Relaxed crystal structures

MnPdAu (P1), relaxed in r2SCAN:
{"group": "P1", "cell": {"a": 4.8, "b": 4.855, "c": 5.349, "alpha": 111.49, "beta": 94.95, "gamma": 119.33}, "sites": [["Mn", "1a", 0, 0, 0], ["Mn", "1a", 0.2005, 0.7155, 0.5031], ["Pd", "1a", 0.6734, 0.3357, 0.0041], ["Pd", "1a", 0.8638, 0.0403, 0.5053], ["Au", "1a", 0.3361, 0.6677, 0.0004], ["Au", "1a", 0.5301, 0.3745, 0.4998]]}

MnPdHg (Cc), relaxed in r2SCAN:
{"group": "Cc", "cell": {"a": 8.424, "b": 5.016, "c": 5.959, "beta": 126.17}, "sites": [["Mn", "4a", 0, 0.1081, 0], ["Pd", "4a", 0.1765, 0.3957, 0.4986], ["Hg", "4a", 0.3375, 0.1077, 0.9968]]}

MnPtCd (Imm2), relaxed in r2SCAN:
{"group": "Imm2", "cell": {"a": 2.97, "b": 3.764, "c": 8.899}, "sites": [["Mn", "2a", 0, 0, 0], ["Pt", "2a", 0, 0, 0.3586], ["Cd", "2a", 0, 0, 0.6814]]}

MnAuCd (I4mm), relaxed in r2SCAN:
{"group": "I4mm", "cell": {"a": 3.474, "c": 8.889}, "sites": [["Mn", "2a", 0, 0, 0], ["Au", "2a", 0, 0, 0.3494], ["Cd", "2a", 0, 0, 0.6762]]}

MnAuHg (I4mm), relaxed in r2SCAN:
{"group": "I4mm", "cell": {"a": 3.513, "c": 8.842}, "sites": [["Mn", "2a", 0, 0, 0], ["Au", "2a", 0, 0, 0.3489], ["Hg", "2a", 0, 0, 0.673]]}

MnAuHg (P4/nmm), relaxed in r2SCAN:
{"group": "P4/nmm", "origin": 2, "cell": {"a": 3.5, "c": 9.047}, "sites": [["Mn", "2c", 0.25, 0.25, 0.7771], ["Au", "2c", 0.25, 0.25, 0.0855], ["Hg", "2c", 0.25, 0.25, 0.405]]}

MnPdHg (I4mm), relaxed in r2SCAN:
{"group": "I4mm", "cell": {"a": 3.357, "c": 8.943}, "sites": [["Mn", "2a", 0, 0, 0], ["Pd", "2a", 0, 0, 0.3548], ["Hg", "2a", 0, 0, 0.6758]]}

MnPtAu (Imm2), relaxed in r2SCAN:
{"group": "Imm2", "cell": {"a": 2.882, "b": 3.717, "c": 8.871}, "sites": [["Mn", "2a", 0, 0, 0], ["Pt", "2a", 0, 0, 0.3544], ["Au", "2a", 0, 0, 0.6715]]}

MnAuHg (I4mm), relaxed in OFR2:
{"group": "I4mm", "cell": {"a": 3.472, "c": 8.735}, "sites": [["Mn", "2a", 0, 0, 0], ["Au", "2a", 0, 0, 0.3476], ["Hg", "2a", 0, 0, 0.6719]]}

MnAuHg (P4mm), relaxed in r2SCAN:
{"group": "P4mm", "cell": {"a": 3.194, "c": 10.971}, "sites": [["Mn", "1a", 0, 0, 0], ["Au", "1b", 0.5, 0.5, 0.1438], ["Mn", "1a", 0, 0, 0.2937], ["Au", "1b", 0.5, 0.5, 0.4354], ["Hg", "1a", 0, 0, 0.6192], ["Hg", "1b", 0.5, 0.5, 0.8273]]}

MnAuHg (Amm2), relaxed in r2SCAN:
{"group": "Amm2", "cell": {"a": 3.245, "b": 3.196, "c": 21.926}, "sites": [["Mn", "2a", 0, 0, 0], ["Mn", "2a", 0, 0, 0.1445], ["Au", "2b", 0.5, 0, 0.4306], ["Au", "2b", 0.5, 0, 0.5736], ["Hg", "2a", 0, 0, 0.841], ["Hg", "2b", 0.5, 0, 0.7285]]}

MnPdHg (P21/m), relaxed in r2SCAN:
{"group": "P2_1/m", "cell": {"a": 2.999, "b": 3.719, "c": 9.73, "beta": 98.7}, "sites": [["Mn", "2e", 0.1569, 0.25, 0.2982], ["Pd", "2e", 0.2884, 0.25, 0.5818], ["Hg", "2e", 0.4266, 0.25, 0.883]]}
